Relaxed surfaces of Au2AsSbTe2 (P21/c)

Miller indices refer to the conventional cell with roughly a = 11.8 Å, b = 4.5 Å, c = 12.2 Å, beta = 105.2°. A slab's termination, or an adsorbate's site, needn't be the most stable one. Unless it was free, the lattice is the bulk crystal's, which may come from another functional.

A (110) slab (12 As, 24 Au, 12 Sb and 24 Te atoms), relaxed in r2SCAN+rVV10:
72
Lattice="12.2124 0 0 3.1063 12.2508 0 0 0 25.5164" pbc="T T F"
Te 9.071 4.392 6.932
Te 10.673 10.441 7.033
Sb 7.063 7.787 7.523
Au 13.124 9.487 7.533
Sb 1.629 2.177 7.644
Au 11.388 3.302 7.642
As 5.647 1.675 7.848
As 3.205 8.478 7.776
Au 9.463 6.83 8.158
Au 7.904 0.638 8.324
Te 4.548 10.663 8.301
Te 2.965 4.528 8.376
Te 12.009 6.09 8.834
Au 7.151 10.131 8.756
Au 5.547 3.961 8.891
Te 13.594 12.208 8.888
As 9.487 9.196 9.038
Sb 8.043 3.134 9.276
Te 4.448 0.396 9.84
As 11.732 2.085 9.832
Te 5.951 6.525 9.804
Sb 13.157 8.411 10
Au 1.831 1.096 10.086
Au 3.409 7.441 10.062
Au 11.82 4.875 11.297
Sb 2.068 3.816 11.447
Te 9.261 5.829 11.354
Te 10.805 11.864 11.404
Au 13.408 11.016 11.454
Sb 7.14 9.308 11.86
As 3.498 10.025 11.875
As 5.717 3.223 12.087
Au 7.991 2.197 12.43
Au 9.562 8.358 12.395
Te 3.213 6.208 12.474
Te 1.615 0.009 12.605
Te 10.598 1.639 12.912
Te 12.106 7.691 13.042
Au 5.757 5.54 13.122
Au 7.327 11.702 13.086
As 9.602 10.675 13.43
As 11.82 3.874 13.642
Sb 8.179 4.591 13.657
Te 4.514 2.034 14.113
Au 1.911 2.883 14.063
Sb 13.251 10.083 14.069
Te 6.058 8.07 14.162
Au 3.499 9.023 14.219
Au 10.382 0.552 15.43
Sb 2.161 5.488 15.516
Au 11.91 6.458 15.454
Te 7.764 1.252 15.676
Te 9.367 7.374 15.713
As 3.587 11.814 15.685
Sb 7.276 10.765 16.24
As 5.832 4.702 16.478
Te 1.724 1.691 16.628
Au 9.771 9.937 16.625
Te 3.31 7.809 16.682
Au 8.168 3.768 16.761
Te 12.353 9.371 17.141
Au 4.308 1.01 17.192
Te 10.771 3.236 17.215
Au 5.856 7.068 17.358
As 12.114 5.421 17.741
As 9.672 12.224 17.669
Au 3.931 10.596 17.875
Sb 13.689 11.722 17.873
Au 2.195 4.412 17.984
Sb 8.256 6.112 17.994
Te 4.646 3.458 18.484
Te 6.247 9.507 18.584

A (010) slab (12 As, 24 Au, 12 Sb and 24 Te atoms), relaxed in r2SCAN+rVV10:
72
Lattice="11.8128 0 0 -3.2114 11.7826 0 0 0 27.7255" pbc="T T F"
Sb 1.809 4.977 7.311
As 2.395 0.884 7.547
Te -1.713 7.532 7.537
Te 2.843 10.202 7.514
Au -1.219 10.179 7.728
Au 2.136 7.635 7.763
Te 0.239 1.637 8.873
Te 4.039 4.232 8.87
Au 0.027 4.3 9.157
As 0.219 6.804 9.173
Sb 8.34 1.142 9.348
Au 4.108 1.567 9.254
Sb 0.798 10.714 9.433
As 7.819 4.913 9.637
Au 4.658 10.32 9.561
Au 8.32 7.375 9.656
Te 4.447 7.623 9.857
Te 8.425 10.08 9.895
Te 6.141 1.75 11.04
Te 9.914 4.181 11.084
Au 9.964 1.479 11.442
As 6.347 10.759 11.376
Au 6.213 4.418 11.507
Sb 2.058 4.728 11.49
Sb 6.569 7.049 11.65
Au 2.454 7.362 11.725
As 2.247 1.042 11.797
Au -1.398 10.32 11.814
Te -1.43 7.609 12.156
Te 2.639 10.051 12.167
Te 0.187 1.733 13.323
Te 4.166 4.165 13.301
As 0.718 6.921 13.525
Au 3.971 1.486 13.64
Au 0.252 4.437 13.58
Sb 0.386 10.644 13.792
Sb 8.215 1.139 13.933
Au 8.35 7.345 14.145
Au 4.63 10.297 14.086
As 7.883 4.862 14.2
Te 4.435 7.618 14.425
Te 8.414 10.05 14.402
Te 5.963 1.731 15.558
Te 10.031 4.174 15.569
Au 10 1.463 15.912
As 6.355 10.741 15.928
Au 6.147 4.421 16
Sb 2.033 4.733 16.076
Sb 6.543 7.054 16.236
Au 2.388 7.364 16.218
As 2.255 1.024 16.349
Au -1.363 10.303 16.283
Te -1.313 7.601 16.642
Te 2.46 10.032 16.685
Te 0.177 1.703 17.83
Te 4.154 4.16 17.868
Au 0.282 4.407 18.07
As 0.783 6.87 18.088
Au 3.943 1.463 18.165
Sb 7.803 1.068 18.293
Sb 0.261 10.64 18.378
Au 4.494 10.216 18.471
As 8.383 4.978 18.553
Au 8.574 7.482 18.568
Te 4.562 7.55 18.856
Te 8.362 10.145 18.853
Au 9.821 1.603 19.998
Au 6.465 4.148 19.962
Te 5.758 1.58 20.211
Te 10.314 4.251 20.188
As 6.206 10.898 20.179
Sb 6.792 6.805 20.415
